Relaxed structures from a DFT study of an O vacancy holding one H in amorphous In-Ga-Zn oxide (In:Ga:Zn = 1:3:6)

They can include metastable forms and reference structures, such as a clean host or a free molecule. Learned potentials proposed many of the starting structures, and made any amorphous part.

A periodic cell (Ga21HIn7O83Zn42, charge +1), relaxed in r2SCAN:
154
Lattice="12.5287 0 0 0 12.5287 0 0 0 12.5287" pbc="T T T"
O 4.814 4.202 0.065
Zn 9.3 4.307 0.078
O 10.443 5.946 0.101
O 1.637 5.115 0.16
O 4.811 11.96 0.239
Zn 11.677 1.836 0.289
Zn 3.516 5.678 0.487
In 8.523 8.779 0.509
Ga 9.489 12.103 0.564
O 7.312 5.094 0.915
O 6.691 9.737 0.909
O 6.546 1.933 0.965
O 3.271 9.408 1.003
O 10.413 3.09 1.053
Ga 6.104 3.711 1.345
Zn 5.016 8.621 1.313
O 9.701 10.385 1.27
O 0.178 10.049 1.529
Zn 4.837 0.794 1.573
Zn 1.871 2.115 1.629
O 0.208 0.94 1.708
Zn 1.53 8.532 1.694
O 0.096 6.619 1.813
Zn 1.162 11.753 1.852
O 9.39 0.542 2.119
Ga 1.278 5.236 2.071
Zn 10.706 6.727 2.08
O 8.774 7.528 2.101
Ga 7.777 1.358 2.297
O 2.995 5.86 2.331
Ga 11.168 10.158 2.522
Zn 7.199 10.726 2.503
O 3.294 1.185 2.56
Zn 7.954 5.849 2.622
O 1.016 3.555 2.661
Ga 10.057 3.389 2.812
O 6.505 0.025 2.857
O 5.197 3.511 2.867
Zn 11.23 0.756 3.012
O 8.224 2.93 3.114
O 9.884 5.208 3.099
O 5.056 8 3.112
O 10.975 8.53 3.339
Ga 3.542 7.073 3.593
O 2.007 8.152 3.603
O 1.973 11.396 3.641
O 11.341 11.524 3.721
H 6.501 0.081 3.844
Zn 9.058 8.523 3.873
O 11.052 2.41 4.02
O 7.641 9.799 4.036
Ga 2.768 0.47 4.143
Ga 5.264 4.629 4.231
O 6.988 5.41 4.229
Zn 0.1 8.076 4.452
Zn 5.83 9.147 4.458
In 0.643 3.06 4.687
Zn 2.56 9.762 4.672
O 1.223 1.107 4.948
Zn 7.634 3.512 4.873
O 4.282 5.968 4.889
Zn 10.072 5.67 4.997
Zn 0.312 11.704 4.956
O 11.761 6.608 5.344
O 4.335 10.068 5.32
O 4.146 0.504 5.35
O 1.643 4.811 5.403
O 9.019 7.33 5.405
O 0.714 9.673 5.467
O 5.763 3.391 5.685
Zn 7.15 6.717 5.684
O 9.15 4.105 5.863
Ga 7.9 0.262 5.963
Zn 10.396 2.533 5.976
O 6.365 8.404 6.223
Ga 5.059 1.763 6.28
O 11.918 3.678 6.29
Ga 0.15 5.38 6.367
Zn 3.013 5.795 6.378
Zn 4.768 11.545 6.52
O 9.524 1.029 6.829
O 3.007 7.658 6.762
Zn 7.837 9.431 6.82
Zn 10.23 7.715 6.897
Zn 4.56 8.667 7.015
O 8.333 11.224 7.036
O 12.335 11.783 6.967
O 6.254 0.52 7.071
Ga 0.24 9.92 7.227
O 7.133 5.812 7.407
Zn 10.353 11.707 7.376
Zn 5.747 4.423 7.491
O 11.077 9.306 7.571
O 10.601 6.017 7.816
O 4.328 2.079 7.944
In 8.975 4.703 7.881
O 3.856 4.767 7.86
O 0.811 6.166 7.902
Zn 0.718 0.586 8.133
O 4.283 10.548 8.105
O 1.243 2.558 8.273
O 8.679 8.402 8.285
Zn 2.083 7.668 8.444
Ga 2.953 3.17 8.457
O 7.09 3.379 8.534
O 1.371 9.476 8.552
Zn 9.369 1.553 8.758
Zn 6.114 1.583 8.852
O 10.096 3.299 8.915
O 5.37 8.115 9
Zn 7.836 11.547 9.048
O 11.426 0.865 9.146
Ga 11.952 6.115 9.072
In 7.174 7.177 9.065
Zn 2.557 10.825 9.177
O 9.745 11.255 9.305
In 12.038 2.93 9.448
O 1.899 0.007 9.526
In 10.287 9.191 9.602
Ga 5.119 9.816 9.593
O 7.835 0.891 9.721
Zn 4.015 5.673 9.667
O 8.486 5.628 9.879
O 2.685 6.89 10.101
Ga 7.263 4.194 10.173
O 6.583 10.673 10.198
O 3.175 3.73 10.254
O 5.912 5.498 10.265
O 11.394 7.399 10.285
O 12.431 4.868 10.38
Ga 11.078 12.056 10.363
O 11.718 10.382 10.72
O 5.637 1.946 10.783
O 3.658 9.96 10.784
Zn 9.682 6.612 11.004
O 8.791 8.363 11.087
Zn 1.708 0.739 11.27
O 0.316 2.227 11.307
Zn 1.503 3.763 11.352
Ga 7.324 1.498 11.511
Ga 4.204 2.793 11.515
O 8.087 3.227 11.491
Zn 3.055 8.123 11.5
O 10.707 0.302 11.983
In 0.015 6.449 12.043
Zn 0.435 10 12.046
Zn 6.392 11.163 12.03
Zn 6.049 5.938 12.152
O 1.184 8.184 12.248
O 2.823 1.983 12.399
Ga 3.399 10.873 12.442
O 1.715 11.61 12.409
O 7.825 12.443 12.388
O 4.664 7.189 12.504

A periodic cell (Ga21HIn7O83Zn42, charge +1), relaxed in HSE06:
154
Lattice="12.5287 0 0 0 12.5287 0 0 0 12.5287" pbc="T T T"
O 4.811 4.191 0.059
Zn 9.311 4.294 0.062
O 10.443 5.933 0.075
O 1.623 5.112 0.152
Zn 11.674 1.829 0.283
O 4.807 11.942 0.257
Zn 3.511 5.657 0.498
In 8.537 8.801 0.526
Ga 9.48 12.116 0.566
O 7.296 5.092 0.916
O 6.704 9.734 0.916
O 6.545 1.934 0.98
O 3.268 9.397 0.985
O 10.414 3.09 1.055
Ga 6.099 3.708 1.341
Zn 5.013 8.612 1.31
O 9.696 10.405 1.283
O 0.171 10.054 1.526
Zn 4.846 0.779 1.587
Zn 1.879 2.117 1.639
O 0.212 0.945 1.702
Zn 1.526 8.535 1.685
O 0.077 6.603 1.791
Zn 1.156 11.754 1.849
O 9.387 0.558 2.113
Ga 1.262 5.234 2.055
Zn 10.695 6.708 2.063
O 8.78 7.525 2.086
Ga 7.776 1.365 2.305
O 2.965 5.875 2.322
Ga 11.17 10.165 2.524
Zn 7.207 10.728 2.514
O 3.299 1.182 2.565
Zn 7.953 5.842 2.614
O 1.022 3.564 2.669
Ga 10.051 3.389 2.808
O 6.521 0.025 2.869
O 5.185 3.538 2.856
Zn 11.233 0.763 3.006
O 8.223 2.934 3.113
O 9.879 5.204 3.102
O 5.033 8.011 3.114
O 10.975 8.544 3.337
Ga 3.529 7.072 3.583
O 2.001 8.154 3.599
O 1.972 11.407 3.644
O 11.349 11.532 3.713
H 6.53 0.086 3.853
Zn 9.063 8.511 3.87
O 11.049 2.418 4.009
O 7.635 9.776 4.031
Ga 2.762 0.479 4.144
Ga 5.267 4.63 4.232
O 6.984 5.413 4.229
Zn 0.092 8.086 4.461
Zn 5.822 9.134 4.471
In 0.646 3.067 4.684
Zn 2.557 9.768 4.66
O 1.218 1.123 4.933
Zn 7.635 3.515 4.874
O 4.267 5.96 4.865
Zn 10.084 5.665 5.002
Zn 0.311 11.703 4.958
O 11.778 6.594 5.34
O 4.332 10.067 5.328
O 4.122 0.513 5.365
O 1.656 4.785 5.426
O 9.033 7.329 5.412
O 0.712 9.68 5.475
O 5.757 3.385 5.677
Zn 7.17 6.713 5.692
O 9.146 4.104 5.874
Ga 7.892 0.263 5.96
Zn 10.394 2.534 5.957
O 6.373 8.397 6.233
Ga 5.057 1.759 6.278
O 11.916 3.686 6.263
Ga 0.165 5.374 6.364
Zn 3.029 5.788 6.377
Zn 4.761 11.549 6.52
O 9.522 1.037 6.831
O 3.026 7.643 6.78
Zn 7.846 9.429 6.828
Zn 10.228 7.704 6.919
Zn 4.561 8.677 7.019
O 8.326 11.23 7.041
O 12.328 11.784 6.971
O 6.24 0.52 7.075
Ga 0.234 9.927 7.23
O 7.142 5.792 7.406
Zn 10.346 11.731 7.378
Zn 5.751 4.4 7.489
O 11.087 9.289 7.589
O 10.594 6.005 7.823
O 4.327 2.093 7.936
In 8.982 4.695 7.885
O 3.861 4.758 7.863
O 0.798 6.168 7.899
Zn 0.715 0.586 8.148
O 4.301 10.542 8.111
O 1.235 2.568 8.285
O 8.682 8.4 8.302
Zn 2.072 7.671 8.442
Ga 2.948 3.17 8.455
O 7.097 3.376 8.542
O 1.379 9.49 8.537
Zn 9.364 1.567 8.752
Zn 6.107 1.581 8.855
O 10.102 3.307 8.927
In 7.175 7.163 9.031
O 5.4 8.12 9.015
Ga 11.948 6.108 9.069
Zn 7.842 11.55 9.059
O 11.427 0.867 9.156
Zn 2.573 10.826 9.174
O 9.752 11.254 9.303
O 1.915 0.009 9.521
In 12.036 2.926 9.457
In 10.301 9.198 9.607
Ga 5.131 9.815 9.599
O 7.837 0.897 9.722
Zn 4.013 5.669 9.658
O 8.479 5.642 9.877
O 2.699 6.897 10.095
O 3.176 3.721 10.249
Ga 7.268 4.205 10.167
O 6.581 10.682 10.206
O 5.914 5.491 10.262
O 11.402 7.396 10.277
O 12.428 4.865 10.372
Ga 11.07 12.056 10.364
O 11.719 10.39 10.717
O 5.626 1.923 10.792
O 3.669 9.96 10.783
Zn 9.682 6.639 10.994
O 8.847 8.405 11.122
Zn 1.712 0.737 11.268
O 0.311 2.227 11.303
Zn 1.504 3.76 11.343
Ga 7.32 1.501 11.502
Ga 4.201 2.788 11.509
O 8.072 3.231 11.487
Zn 3.052 8.121 11.503
O 10.699 0.295 11.982
In 0.009 6.442 12.036
Zn 0.433 9.996 12.044
Zn 6.396 11.165 12.04
Zn 6.034 5.926 12.145
O 1.168 8.173 12.243
O 2.816 1.995 12.392
Ga 3.4 10.865 12.438
O 1.723 11.605 12.406
O 7.824 12.456 12.384
O 4.655 7.172 12.515

A periodic cell (Ga21HIn7O83Zn42, charge +1), relaxed in r2SCAN:
154
Lattice="12.5287 0 0 0 12.5287 0 0 0 12.5287" pbc="T T T"
Zn 9.359 4.293 0.031
O 10.477 5.92 0.046
O 4.799 4.186 0.055
O 1.614 5.064 0.122
Zn 11.679 1.847 0.226
O 4.655 12.062 0.29
Zn 3.491 5.65 0.469
In 8.438 8.874 0.522
Ga 9.48 12.127 0.528
O 6.735 1.998 0.873
O 7.308 5.13 0.853
O 6.623 9.781 1.018
O 10.432 3.083 1.053
O 3.225 9.46 1.073
O 9.735 10.408 1.198
Ga 6.148 3.713 1.29
Zn 4.964 8.644 1.318
O 0.161 10.035 1.487
Zn 1.493 8.512 1.647
O 0.183 0.939 1.673
Zn 1.85 2.099 1.667
O 0.092 6.612 1.759
Zn 1.118 11.744 1.843
Zn 4.843 0.63 1.861
Ga 1.234 5.197 2.037
Zn 10.696 6.715 2.001
O 8.79 7.524 2.017
O 9.366 0.55 2.079
O 2.952 5.812 2.302
Ga 7.73 1.343 2.363
Ga 11.152 10.161 2.478
Zn 7.947 5.858 2.57
O 3.278 1.258 2.671
O 0.962 3.538 2.675
Zn 7.045 10.849 2.686
O 6.474 0.08 2.771
Ga 10.036 3.382 2.811
O 5.289 3.507 2.835
Zn 11.204 0.771 2.97
O 9.88 5.213 3.056
O 4.989 7.959 3.085
O 8.243 2.903 3.16
O 10.961 8.534 3.296
Ga 3.465 7.051 3.552
O 1.941 8.127 3.56
O 1.963 11.408 3.632
O 11.362 11.534 3.667
Zn 9.048 8.511 3.795
O 11.036 2.404 4.04
O 7.555 9.67 3.985
Ga 5.276 4.715 4.138
Ga 2.756 0.461 4.215
O 6.998 5.472 4.183
Zn 0.058 8.042 4.405
Zn 5.758 9.044 4.465
Zn 2.524 9.736 4.603
In 0.616 3.037 4.714
O 4.22 5.98 4.838
Zn 7.564 3.358 4.946
Zn 9.976 5.687 4.949
Zn 0.299 11.668 4.934
O 1.209 1.09 5.008
O 11.693 6.595 5.325
O 4.267 9.984 5.321
O 4.157 0.461 5.429
O 1.578 4.816 5.375
O 9.005 7.396 5.395
O 0.701 9.621 5.438
O 7.006 1.48 5.577
Zn 7.136 6.74 5.644
O 5.564 3.609 5.653
O 9.11 4.116 5.84
Ga 5.222 1.819 6.005
Zn 10.349 2.554 5.985
Ga 7.915 0.103 6.343
O 6.371 8.424 6.258
O 8.808 11.048 6.317
O 11.919 3.627 6.383
Ga 0.094 5.373 6.354
Zn 3.01 5.698 6.357
Zn 4.733 11.444 6.501
Zn 7.974 9.4 6.622
O 3.068 7.54 6.833
Zn 10.297 7.722 6.835
O 9.511 1.001 6.852
O 12.413 11.726 6.951
H 6.415 12.008 7.034
Zn 4.569 8.619 7.063
Ga 0.305 9.855 7.213
Zn 10.442 11.595 7.251
Zn 5.762 4.503 7.429
O 7.15 5.867 7.382
O 11.121 9.301 7.567
O 4.595 1.909 7.8
O 3.857 4.639 7.844
O 10.582 6.035 7.787
In 8.973 4.72 7.861
O 0.763 6.191 7.862
Zn 0.785 0.543 8.071
O 4.261 10.545 8.144
O 1.38 2.464 8.172
O 8.685 8.489 8.246
Ga 3.12 2.972 8.397
O 7.096 3.471 8.527
Zn 2.1 7.582 8.47
O 1.407 9.406 8.553
Zn 9.433 1.55 8.767
Zn 6.125 1.758 8.949
O 10.136 3.31 8.859
In 7.185 7.261 9
O 5.363 8.144 9.034
O 11.46 0.867 9.058
Ga 11.921 6.122 9.051
Zn 2.53 10.792 9.199
O 9.699 11.31 9.24
In 12.122 2.945 9.284
O 1.927 12.524 9.517
O 7.792 0.988 9.646
In 10.282 9.201 9.562
Ga 5.096 9.834 9.637
Zn 3.98 5.528 9.665
O 8.491 5.73 9.848
Zn 7.956 11.602 9.907
O 2.672 6.768 10.123
O 3.228 3.572 10.198
Ga 7.29 4.307 10.162
O 12.455 4.849 10.303
O 5.888 5.524 10.261
O 11.388 7.409 10.268
Ga 11.113 12.084 10.295
O 6.487 10.619 10.45
O 11.726 10.403 10.628
O 5.62 1.91 10.848
O 3.611 9.937 10.815
Zn 9.659 6.692 11.035
O 8.809 8.456 11.102
O 0.276 2.211 11.201
Zn 1.66 0.731 11.255
Zn 1.523 3.697 11.316
O 8.154 3.281 11.399
Zn 3.05 8.082 11.448
Ga 7.33 1.595 11.572
Ga 4.181 2.73 11.588
O 10.695 0.314 11.917
In 0.041 6.422 11.981
Zn 0.397 9.989 12.004
Zn 6.012 5.98 12.139
O 7.898 12.371 12.1
O 1.183 8.182 12.192
Zn 6.259 11.244 12.26
O 2.708 2.029 12.406
O 1.645 11.611 12.381
O 4.608 7.201 12.512
Ga 3.326 10.874 12.456

A periodic cell (Ga21HIn7O83Zn42, charge +1), relaxed in HSE06:
154
Lattice="12.5287 0 0 0 12.5287 0 0 0 12.5287" pbc="T T T"
O 4.814 4.16 0.023
Zn 9.399 4.298 0.012
O 10.485 5.928 0.012
O 1.618 5.062 0.106
Zn 11.678 1.834 0.23
O 4.641 12.02 0.293
Zn 3.51 5.608 0.476
In 8.447 8.878 0.531
Ga 9.474 12.125 0.549
O 6.741 2.01 0.883
O 7.271 5.157 0.871
O 3.206 9.401 1.008
O 6.629 9.76 1.006
O 10.436 3.08 1.051
O 9.722 10.41 1.219
Ga 6.15 3.72 1.285
Zn 4.962 8.619 1.298
O 0.147 10.018 1.474
Zn 1.459 8.468 1.614
O 0.201 0.941 1.669
Zn 1.869 2.102 1.651
O 0.083 6.599 1.718
Zn 4.847 0.604 1.843
Zn 1.091 11.729 1.82
Ga 1.228 5.198 2.009
Zn 10.692 6.696 1.988
O 8.796 7.524 2.003
O 9.371 0.561 2.087
O 2.935 5.817 2.286
Ga 7.726 1.329 2.367
Ga 11.148 10.152 2.475
Zn 7.946 5.858 2.569
O 6.477 0.058 2.738
O 3.294 1.261 2.657
O 0.977 3.544 2.659
Zn 7.063 10.832 2.682
Ga 10.018 3.376 2.801
O 5.26 3.537 2.81
Zn 11.209 0.776 2.964
O 9.868 5.202 3.045
O 4.947 7.988 3.08
O 8.236 2.888 3.161
O 10.951 8.537 3.292
Ga 3.453 7.04 3.537
O 1.916 8.097 3.536
O 1.954 11.412 3.614
O 11.371 11.533 3.644
Zn 9.038 8.493 3.794
O 11.039 2.414 4.017
O 7.543 9.652 3.989
Ga 5.287 4.71 4.135
Ga 2.72 0.478 4.173
O 6.993 5.473 4.18
Zn 0.03 8.031 4.405
Zn 5.739 9.043 4.464
Zn 2.471 9.711 4.532
In 0.621 3.044 4.683
O 4.222 5.975 4.81
Zn 7.56 3.32 4.943
Zn 0.281 11.67 4.933
O 1.189 1.098 4.971
Zn 10.007 5.664 4.952
O 11.747 6.511 5.24
O 4.195 9.932 5.311
O 4.091 0.471 5.439
O 1.634 4.759 5.39
O 9.024 7.364 5.38
O 0.67 9.622 5.429
O 6.965 1.401 5.515
O 5.576 3.579 5.635
Zn 7.164 6.726 5.647
O 9.1 4.093 5.843
Ga 5.222 1.795 6.011
Zn 10.38 2.566 5.964
O 6.364 8.41 6.24
O 11.942 3.636 6.338
Ga 0.145 5.361 6.319
Zn 3.055 5.667 6.351
O 8.683 11.131 6.39
Zn 4.296 11.427 6.476
Ga 7.923 0.252 6.552
Zn 7.89 9.468 6.652
O 9.566 1.062 6.91
O 3.091 7.493 6.863
Zn 10.171 7.758 6.899
O 12.383 11.731 6.948
Zn 4.582 8.571 7.066
Ga 0.267 9.862 7.198
Zn 10.398 11.554 7.257
Zn 5.785 4.443 7.428
O 7.151 5.838 7.378
O 11.075 9.339 7.559
H 6.773 0.085 7.751
O 4.616 1.901 7.798
O 3.882 4.607 7.84
O 10.542 6.057 7.756
O 0.729 6.195 7.842
In 8.985 4.7 7.852
Zn 0.755 0.539 8.095
O 4.258 10.589 8.141
O 1.389 2.459 8.193
O 8.655 8.505 8.244
Ga 3.14 2.946 8.388
O 7.132 3.435 8.524
Zn 2.071 7.567 8.462
O 1.396 9.404 8.505
Zn 9.529 1.6 8.831
Zn 6.228 1.655 8.921
O 10.207 3.373 8.883
Ga 11.881 6.118 9.014
In 7.176 7.233 8.966
O 5.411 8.204 9.008
O 11.49 0.885 9.123
Zn 2.499 10.759 9.233
In 12.172 2.966 9.323
O 9.702 11.308 9.257
O 1.925 12.507 9.511
Zn 3.974 5.506 9.645
In 10.269 9.215 9.574
Ga 5.111 9.875 9.623
O 7.954 1.075 9.809
O 8.483 5.739 9.827
Zn 7.959 11.677 9.905
Ga 7.295 4.305 10.141
O 2.702 6.776 10.104
O 3.251 3.548 10.185
O 5.896 5.522 10.229
O 11.364 7.416 10.221
O 12.459 4.883 10.286
Ga 11.107 12.075 10.314
O 6.478 10.696 10.422
O 11.729 10.397 10.616
O 5.659 1.87 10.821
O 3.619 9.933 10.789
Zn 9.652 6.71 11.012
O 8.831 8.482 11.121
Zn 1.674 0.721 11.25
O 0.297 2.224 11.224
Zn 1.584 3.663 11.348
O 8.124 3.345 11.44
Ga 4.226 2.699 11.55
Zn 3.053 8.066 11.456
Ga 7.364 1.619 11.601
O 10.706 0.283 11.943
In 0.037 6.398 11.941
Zn 0.386 9.967 11.996
Zn 6.011 5.959 12.112
O 1.155 8.155 12.153
O 7.887 12.376 12.167
Zn 6.269 11.242 12.262
O 2.744 2.023 12.382
Ga 3.318 10.846 12.44
O 1.647 11.591 12.367
O 4.608 7.17 12.506

A periodic cell (Ga21HIn7O83Zn42, charge +1), relaxed in r2SCAN:
154
Lattice="12.5287 0 0 0 12.5287 0 0 0 12.5287" pbc="T T T"
Zn 9.377 4.219 0.009
O 10.466 5.843 0.042
O 4.785 4.181 0.078
O 1.603 5.096 0.133
O 4.692 12.068 0.099
Zn 11.698 1.799 0.242
Zn 3.489 5.64 0.495
Ga 9.441 12.09 0.527
In 8.443 8.833 0.565
O 7.24 5.117 0.911
O 6.654 1.918 0.958
O 10.369 2.948 1.042
O 6.611 9.725 1.032
O 3.267 9.552 1.134
O 9.743 10.394 1.196
Ga 6.118 3.667 1.32
Zn 4.939 8.602 1.357
O 0.201 10.067 1.497
O 0.336 0.938 1.579
Zn 1.93 2.177 1.612
Zn 4.792 0.617 1.68
Zn 1.565 8.574 1.683
O 0.039 6.619 1.779
Zn 1.268 11.729 1.786
Ga 1.219 5.238 2.035
Zn 10.653 6.631 1.978
O 8.817 7.488 2.062
O 9.172 0.408 2.194
O 2.939 5.827 2.322
Ga 11.18 10.209 2.451
O 3.189 1.054 2.551
Ga 7.509 1.283 2.616
Zn 7.923 5.83 2.597
O 1.006 3.563 2.661
Zn 6.937 10.804 2.708
Ga 10 3.3 2.784
O 5.213 3.425 2.85
O 6.249 12.52 2.816
H 9.646 12.486 2.931
O 9.845 5.139 3.038
O 8.181 2.901 3.132
O 4.989 7.922 3.136
Zn 11.974 0.945 3.268
O 10.972 8.638 3.347
Ga 3.48 6.998 3.619
O 1.971 8.121 3.593
O 11.235 11.679 3.586
O 1.835 11.348 3.707
Zn 9.08 8.521 3.836
O 11.066 2.473 4.032
O 7.569 9.658 3.981
Ga 2.639 0.432 4.166
Ga 5.273 4.571 4.2
O 6.974 5.393 4.224
Zn 0.061 8.027 4.377
Zn 5.776 9.045 4.485
O 0.996 1.176 4.675
In 0.664 3.212 4.732
Zn 2.534 9.698 4.711
Zn 7.644 3.479 4.91
Zn 10.001 5.67 4.917
O 4.244 5.867 4.875
Zn 0.148 11.446 4.93
O 11.672 6.611 5.293
O 4.312 10.057 5.312
O 1.571 4.967 5.383
O 8.991 7.33 5.378
O 3.855 0.534 5.517
O 0.668 9.573 5.494
O 5.753 3.341 5.662
Zn 7.128 6.725 5.663
Ga 8.001 0.294 5.799
O 9.159 4.127 5.86
Zn 10.42 2.575 5.973
Ga 5.059 1.699 6.224
O 6.382 8.419 6.278
O 11.947 3.701 6.382
Ga 0.06 5.462 6.39
Zn 3.014 5.785 6.402
O 8.656 11.169 6.46
Zn 4.799 11.527 6.473
O 3.038 7.665 6.72
Zn 7.9 9.504 6.715
O 6.293 0.421 6.848
O 9.519 1.099 6.819
Zn 10.198 7.709 6.864
O 12.326 11.727 6.93
Zn 4.577 8.678 7.052
Ga 0.235 9.863 7.268
Zn 10.328 11.743 7.291
O 7.115 5.793 7.372
Zn 5.75 4.382 7.455
O 11.119 9.195 7.645
O 3.85 4.7 7.826
O 10.605 6.018 7.803
O 4.438 2.037 7.947
In 8.978 4.705 7.881
O 0.769 6.272 7.875
Zn 0.721 0.525 8.115
O 4.367 10.562 8.13
O 1.292 2.494 8.194
O 8.639 8.459 8.265
Ga 3.003 3.076 8.445
Zn 2.111 7.67 8.41
O 7.117 3.386 8.518
O 1.439 9.49 8.541
Zn 9.325 1.575 8.721
Zn 6.152 1.582 8.835
O 10.093 3.301 8.933
In 7.148 7.189 8.986
O 5.32 8.074 9.016
O 11.437 0.837 9.088
Ga 11.941 6.141 9.076
Zn 2.621 10.85 9.139
In 12.064 2.928 9.339
O 9.696 11.27 9.262
O 1.947 0.019 9.492
Zn 3.996 5.602 9.645
In 10.251 9.178 9.605
Ga 5.128 9.774 9.629
O 7.805 0.952 9.736
Zn 7.913 11.573 9.787
O 8.458 5.672 9.852
O 2.646 6.813 10.049
O 3.173 3.689 10.223
Ga 7.248 4.218 10.159
O 12.459 4.851 10.314
O 5.878 5.486 10.267
O 11.383 7.391 10.321
Ga 11.073 12.063 10.327
O 6.556 10.499 10.435
O 11.704 10.387 10.67
O 5.644 1.987 10.786
O 3.63 9.892 10.778
Zn 9.634 6.63 11.036
Zn 1.69 0.74 11.24
O 0.284 2.207 11.225
O 8.823 8.404 11.15
Zn 1.486 3.736 11.317
Zn 3.047 8.055 11.414
Ga 4.191 2.777 11.519
O 8.092 3.259 11.466
Ga 7.28 1.558 11.611
O 10.673 0.292 11.965
In 0.029 6.449 12.002
Zn 0.42 9.982 11.999
Zn 5.993 5.945 12.151
O 1.225 8.185 12.242
Zn 6.297 11.152 12.234
O 7.856 12.36 12.184
O 1.684 11.587 12.324
O 2.761 2.028 12.364
Ga 3.367 10.856 12.387
O 4.584 7.196 12.509

A periodic cell (Ga21HIn7O83Zn42, charge +1), relaxed in HSE06:
154
Lattice="12.5287 0 0 0 12.5287 0 0 0 12.5287" pbc="T T T"
O 4.758 4.169 0.085
O 1.587 5.098 0.118
O 4.704 12.051 0.095
Zn 11.722 1.76 0.247
Zn 3.475 5.629 0.503
Ga 9.431 12.105 0.541
In 8.474 8.844 0.586
O 7.16 5.144 0.942
O 6.635 1.923 0.975
O 10.398 2.924 1.044
O 6.633 9.708 1.017
O 3.272 9.568 1.135
O 9.739 10.416 1.217
Ga 6.092 3.669 1.333
Zn 4.936 8.597 1.351
O 0.197 10.085 1.499
O 0.361 0.939 1.587
Zn 1.956 2.176 1.622
Zn 4.811 0.603 1.674
O -0.001 6.594 1.74
Zn 1.574 8.602 1.681
Zn 1.284 11.731 1.787
Zn 10.625 6.54 1.914
Ga 1.196 5.24 2.01
O 8.85 7.476 2.047
O 9.171 0.415 2.206
O 2.897 5.854 2.308
O 3.201 1.027 2.545
Ga 11.184 10.238 2.462
Ga 7.505 1.277 2.647
Zn 7.916 5.823 2.592
O 1.017 3.574 2.658
Zn 6.955 10.787 2.696
Ga 9.985 3.284 2.773
O 6.264 12.499 2.807
O 5.183 3.44 2.859
H 9.668 12.511 2.935
O 9.832 5.117 3.039
O 8.17 2.906 3.116
O 4.965 7.936 3.135
Zn 12.003 0.963 3.278
O 10.978 8.708 3.397
Ga 3.465 7.001 3.606
O 1.961 8.129 3.593
O 11.246 11.71 3.586
O 1.832 11.362 3.727
Zn 9.097 8.511 3.838
O 11.062 2.48 4.017
O 7.563 9.625 3.963
Ga 2.645 0.443 4.167
Ga 5.28 4.574 4.209
O 6.975 5.389 4.232
Zn 0.045 8.047 4.394
Zn 5.772 9.032 4.494
O 1.019 1.213 4.669
In 0.671 3.231 4.717
Zn 2.535 9.706 4.707
O 4.232 5.867 4.847
Zn 7.648 3.456 4.911
Zn 10.011 5.656 4.919
Zn 0.142 11.432 4.934
O 11.685 6.595 5.289
O 4.314 10.053 5.325
O 1.59 4.951 5.396
O 9.007 7.322 5.383
O 3.858 0.543 5.515
O 0.675 9.58 5.515
O 5.747 3.34 5.665
Zn 7.153 6.718 5.672
Ga 7.993 0.325 5.782
O 9.151 4.123 5.875
Zn 10.421 2.578 5.952
Ga 5.06 1.699 6.229
O 11.947 3.714 6.345
O 6.394 8.412 6.284
Ga 0.083 5.46 6.379
Zn 3.038 5.784 6.396
O 8.638 11.191 6.45
Zn 4.793 11.534 6.477
O 3.059 7.651 6.747
Zn 7.909 9.512 6.718
O 9.52 1.114 6.831
O 6.284 0.429 6.863
Zn 10.202 7.694 6.88
O 12.311 11.727 6.932
Zn 4.586 8.685 7.055
Ga 0.224 9.874 7.279
Zn 10.308 11.767 7.285
O 7.12 5.778 7.376
Zn 5.752 4.364 7.459
O 11.126 9.177 7.662
O 3.851 4.69 7.826
O 10.581 6.01 7.822
O 4.427 2.045 7.943
In 8.976 4.692 7.889
O 0.747 6.277 7.87
Zn 0.712 0.526 8.126
O 4.382 10.557 8.137
O 1.276 2.504 8.204
O 8.643 8.465 8.277
Ga 2.992 3.076 8.44
Zn 2.091 7.675 8.407
O 7.122 3.386 8.533
O 1.438 9.504 8.535
Zn 9.312 1.594 8.723
Zn 6.143 1.583 8.843
In 7.154 7.186 8.95
O 10.096 3.312 8.959
O 5.35 8.078 9.03
O 11.436 0.837 9.106
Ga 11.93 6.128 9.069
Zn 2.635 10.848 9.136
O 9.696 11.265 9.262
In 12.059 2.917 9.355
O 1.959 0.019 9.48
Zn 3.983 5.595 9.637
In 10.262 9.182 9.609
Ga 5.139 9.772 9.633
O 7.802 0.96 9.751
Zn 7.912 11.587 9.769
O 8.437 5.685 9.853
O 2.645 6.817 10.042
O 3.166 3.68 10.215
Ga 7.24 4.229 10.164
O 12.456 4.842 10.3
O 5.862 5.468 10.274
O 11.394 7.383 10.315
Ga 11.06 12.058 10.33
O 6.563 10.509 10.423
O 11.699 10.39 10.67
O 5.633 1.983 10.794
O 3.643 9.89 10.777
Zn 9.632 6.649 11.02
Zn 1.705 0.738 11.23
O 0.283 2.203 11.223
O 8.88 8.435 11.186
Zn 1.484 3.732 11.309
Zn 3.041 8.056 11.408
Ga 4.184 2.782 11.512
O 8.074 3.264 11.474
Ga 7.26 1.565 11.627
O 10.669 0.274 11.972
In 0.036 6.454 11.982
Zn 0.419 9.99 12.003
Zn 5.958 5.94 12.15
O 1.219 8.186 12.246
Zn 6.312 11.143 12.227
O 7.851 12.379 12.204
O 1.696 11.584 12.318
O 2.758 2.033 12.355
Zn 9.47 4.141 12.449
Ga 3.374 10.855 12.379
O 10.473 5.796 12.513
O 4.556 7.194 12.512
